Relaxed structures: Pm-3m BaMoO3(110) on F-43m InP(110)

1 cell of BaMoO3(110) on 1 of InP(110), with [001] along [1-10]; the film is strained by +3.3% and +3.3% in the plane and −2.2% along its normal. The learned potential PET-MAD placed the film on the substrate, for up to three pairs of terminations. DFT then relaxed up to 6 Å on each side of the interface, with the rest of the substrate held and the rest of the film rigid, and the same atoms of each slab alone.

The interface (5 Ba, 11 In, 5 Mo, 15 O and 11 P atoms), relaxed in r2SCAN+rVV10:
47
Lattice="4.162 0 0 0 5.886 0 0 0 50.4" pbc="T T F"
P 2.079 4.235 7.278
In 4.16 5.468 7.939
In 2.084 2.93 9.498
P 0.002 1.466 9.598
P 2.082 4.383 11.632
In 0.002 5.865 11.692
P 0 1.472 13.738
In 2.081 2.943 13.738
In 0 0 15.819
P 2.081 4.415 15.819
P 0 1.472 17.9
In 2.081 2.943 17.9
In 0 0 19.981
P 2.081 4.415 19.981
P 0 1.472 22.062
In 2.081 2.943 22.062
In 4.128 5.855 24.106
P 2.047 4.389 24.175
P 4.128 1.485 26.152
In 2.058 2.919 26.29
In 3.923 5.74 28.047
P 1.875 4.307 28.414
O 2.781 1.072 29.535
Ba 0.455 2.493 30.674
O 0.472 5.475 30.834
Mo 2.459 5.502 30.775
O 2.508 3.98 32.068
O 2.491 1.042 32.205
O 0.419 2.573 33.499
Mo 2.513 2.583 33.499
Ba 0.409 5.527 33.545
O 2.498 1.092 34.947
O 2.502 4.046 34.9
Ba 0.417 2.524 36.313
O 0.418 5.468 36.311
Mo 2.498 5.467 36.313
O 2.496 1.049 37.708
O 2.5 3.999 37.707
O 0.416 2.531 39.133
Mo 2.491 2.519 39.097
Ba 0.423 5.428 39.069
O 2.486 0.981 40.388
O 2.49 3.938 40.6
O 0.372 5.475 41.836
Ba 0.428 2.564 41.902
Mo 2.547 5.651 41.871
O 2.46 0.969 43.159

The strained slab of Pm-3m BaMoO3(110) alone (5 Ba, 5 Mo and 15 O atoms), relaxed in r2SCAN+rVV10:
25
Lattice="4.162 0 0 0 5.886 0 0 0 26.88" pbc="T T F"
O 2.458 1.065 6.66
Ba 0.305 2.58 7.805
O 0.395 5.48 7.873
Mo 2.331 5.657 7.883
O 2.423 4.002 9.143
O 2.498 1.011 9.386
O 0.365 2.592 10.603
Mo 2.444 2.604 10.627
Ba 0.343 5.521 10.672
O 2.441 4.07 12.001
O 2.433 1.12 12.075
Ba 0.354 2.557 13.431
O 0.355 5.502 13.429
Mo 2.435 5.501 13.431
O 2.433 1.083 14.826
O 2.437 4.032 14.825
Mo 2.428 2.553 16.215
Ba 0.36 5.462 16.187
O 0.353 2.564 16.251
O 2.423 1.014 17.506
O 2.427 3.971 17.718
Ba 0.365 2.597 19.02
O 0.309 5.508 18.954
Mo 2.484 5.685 18.989
O 2.397 1.002 20.277
